Relaxed surfaces of TaSb2 (C2/m)

Miller indices refer to the conventional cell with roughly a = 10.2 Å, b = 3.6 Å, c = 8.3 Å, beta = 120.4°. A slab's termination, or an adsorbate's site, needn't be the most stable one. Unless it was free, the lattice is the bulk crystal's, which may come from another functional.

A (20-1) slab (12 Sb and 6 Ta atoms), relaxed in r2SCAN:
18
Lattice="3.6898 0 0 1.8449 7.2571 0 0 0 28.1542" pbc="T T F"
Sb 3.69 1.23 7.458
Sb 1.845 4.443 7.598
Ta 3.689 6.529 8.508
Ta 1.845 2.053 9.58
Sb 3.69 4.168 10.07
Sb 3.69 0.036 10.576
Sb 1.845 1.892 12.537
Sb 3.689 5.009 12.855
Ta 1.845 7.098 13.52
Ta 3.689 2.7 14.634
Sb 1.845 4.789 15.299
Sb 1.845 0.648 15.617
Sb 3.69 2.505 17.579
Sb 1.845 5.63 18.084
Ta 1.844 0.487 18.574
Ta 1.845 3.269 19.646
Sb 3.689 5.355 20.557
Sb 3.69 1.31 20.696

A (10-1) slab (16 Sb and 8 Ta atoms), relaxed in r2SCAN:
24
Lattice="3.6898 0 0 0 9.3946 0 0 0 29.9415" pbc="T T F"
Sb 0 2.967 7.524
Sb 0 6.752 7.957
Ta 1.845 4.79 8.894
Ta 1.845 1.849 9.441
Sb 0 8.994 9.781
Sb 0 3.626 10.782
Sb 1.845 6.284 11.389
Sb 1.845 0.807 12.085
Ta 0 8.128 12.664
Ta 0 5.087 13.326
Sb 1.845 2.967 13.89
Sb 1.845 6.936 14.617
Sb 0 0.159 15.324
Sb 0 4.129 16.052
Ta 1.845 2.009 16.615
Ta 1.845 8.362 17.277
Sb 0 6.288 17.856
Sb 0 0.811 18.553
Sb 1.845 3.469 19.159
Sb 1.845 7.496 20.16
Ta 0 5.247 20.501
Ta 0 2.306 21.047
Sb 1.845 0.343 21.984
Sb 1.845 4.129 22.418
